Relaxed structures from a DFT study of these cases:
- a (111) superlattice of perovskite SrTiO3 and CaTiO3; 1 and 3 cation planes in turn, stress-free
- perovskite CaTiO3; stress-free

They can include metastable forms, forms that only their symmetry keeps from distorting, and reference structures, such as a clean host or a free molecule. Many lattices were held, and may come from another functional. Learned potentials proposed many of the starting structures, and made any amorphous part.

A crystal, started in the perovskite structure (Ca3SrTi4O12), loosely relaxed in PBEsol with the lattice free:
{"group": "Pc", "cell": {"a": 9.355, "b": 5.447, "c": 9.352, "beta": 109.56}, "sites": [["Ca", "2a", 0.2528, 0.294, 0.2572], ["Ca", "2a", 0.4951, 0.2129, 0.9992], ["Ca", "2a", 0.7543, 0.2891, 0.7573], ["O", "2a", 0.0341, 0.2435, 0.0364], ["O", "2a", 0.2206, 0.2646, 0.7237], ["O", "2a", 0.2484, 0.0398, 0.4623], ["O", "2a", 0.2844, 0.4651, 0.0018], ["O", "2a", 0.4563, 0.0454, 0.2496], ["O", "2a", 0.4959, 0.46, 0.79], ["O", "2a", 0.5368, 0.2279, 0.5414], ["O", "2a", 0.7104, 0.2693, 0.2145], ["O", "2a", 0.7456, 0.0371, 0.9603], ["O", "2a", 0.7751, 0.4719, 0.4955], ["O", "2a", 0.9591, 0.032, 0.7509], ["O", "2a", 0.9943, 0.4764, 0.2767], ["Sr", "2a", 0.9976, 0.2292, 0.5014], ["Ti", "2a", 0.1292, 0.2454, 0.8813], ["Ti", "2a", 0.379, 0.2468, 0.6327], ["Ti", "2a", 0.6245, 0.2492, 0.3786], ["Ti", "2a", 0.8728, 0.2473, 0.1286]]}

A crystal, started in the perovskite structure (Ca3SrTi4O12), relaxed in PBEsol with the lattice free:
{"group": "P2_1", "cell": {"a": 9.378, "b": 5.392, "c": 9.387, "beta": 109.02}, "sites": [["Ca", "2a", 0.0216, 0.0029, 0.2706], ["Ca", "2a", 0.2298, 0.9892, 0.9825], ["Ca", "2a", 0.4798, 0.5081, 0.2296], ["O", "2a", 0.0017, 0.7008, 0.9608], ["O", "2a", 0.0053, 0.0657, 0.7579], ["O", "2a", 0.0238, 0.2615, 0.4988], ["O", "2a", 0.2104, 0.7047, 0.7547], ["O", "2a", 0.2433, 0.9435, 0.4923], ["O", "2a", 0.2497, 0.2723, 0.2795], ["O", "2a", 0.2522, 0.7752, 0.2128], ["O", "2a", 0.2603, 0.4157, 0.0091], ["O", "2a", 0.2877, 0.2028, 0.7529], ["O", "2a", 0.4589, 0.7823, 0.0025], ["O", "2a", 0.4911, 0.5728, 0.7437], ["O", "2a", 0.4982, 0.7057, 0.4614], ["Sr", "2a", 0.2577, 0.493, 0.5115], ["Ti", "2a", 0.1257, 0.4989, 0.1216], ["Ti", "2a", 0.1281, 0.9995, 0.6286], ["Ti", "2a", 0.3745, 0.5029, 0.8766], ["Ti", "2a", 0.3778, 0.003, 0.3751]]}

A crystal, started in the perovskite structure (Ca3SrTi4O12), relaxed in r2SCAN+rVV10 with the lattice free:
{"group": "P2_1", "cell": {"a": 9.39, "b": 5.404, "c": 9.398, "beta": 109.13}, "sites": [["Ca", "2a", 0.0201, 0.0015, 0.2693], ["Ca", "2a", 0.231, 0.9897, 0.9839], ["Ca", "2a", 0.4813, 0.5068, 0.2312], ["O", "2a", 0.0014, 0.7017, 0.9618], ["O", "2a", 0.005, 0.0637, 0.7575], ["O", "2a", 0.0228, 0.2617, 0.4993], ["O", "2a", 0.2115, 0.7059, 0.7545], ["O", "2a", 0.2441, 0.946, 0.4932], ["O", "2a", 0.25, 0.2723, 0.2785], ["O", "2a", 0.2517, 0.7753, 0.2139], ["O", "2a", 0.2596, 0.4184, 0.0085], ["O", "2a", 0.2868, 0.204, 0.7534], ["O", "2a", 0.4598, 0.7827, 0.0021], ["O", "2a", 0.492, 0.5711, 0.7444], ["O", "2a", 0.4981, 0.7073, 0.4625], ["Sr", "2a", 0.2568, 0.4933, 0.5105], ["Ti", "2a", 0.1256, 0.4975, 0.1218], ["Ti", "2a", 0.128, 0.9984, 0.6286], ["Ti", "2a", 0.3749, 0.5016, 0.8767], ["Ti", "2a", 0.3776, 0.0019, 0.3748]]}

A crystal, started in the perovskite structure (Ca3SrTi4O12), relaxed in LDA with the lattice free:
{"group": "P2_1", "cell": {"a": 9.289, "b": 5.334, "c": 9.3, "beta": 108.97}, "sites": [["Ca", "2a", 0.0227, 0.0023, 0.2716], ["Ca", "2a", 0.2279, 0.9868, 0.9807], ["Ca", "2a", 0.4788, 0.5074, 0.2287], ["O", "2a", 0.0019, 0.7017, 0.9594], ["O", "2a", 0.0056, 0.0697, 0.7582], ["O", "2a", 0.0238, 0.2635, 0.4987], ["O", "2a", 0.2089, 0.705, 0.7552], ["O", "2a", 0.2432, 0.9442, 0.4921], ["O", "2a", 0.2499, 0.2757, 0.2802], ["O", "2a", 0.2522, 0.7787, 0.2117], ["O", "2a", 0.2607, 0.4145, 0.0095], ["O", "2a", 0.2894, 0.203, 0.7534], ["O", "2a", 0.4577, 0.7856, 0.0027], ["O", "2a", 0.4904, 0.5769, 0.743], ["O", "2a", 0.4978, 0.7055, 0.4598], ["Sr", "2a", 0.2584, 0.4916, 0.5126], ["Ti", "2a", 0.1257, 0.495, 0.1221], ["Ti", "2a", 0.1276, 0.996, 0.6288], ["Ti", "2a", 0.3755, 0.4987, 0.8768], ["Ti", "2a", 0.3778, 0.999, 0.3741]]}
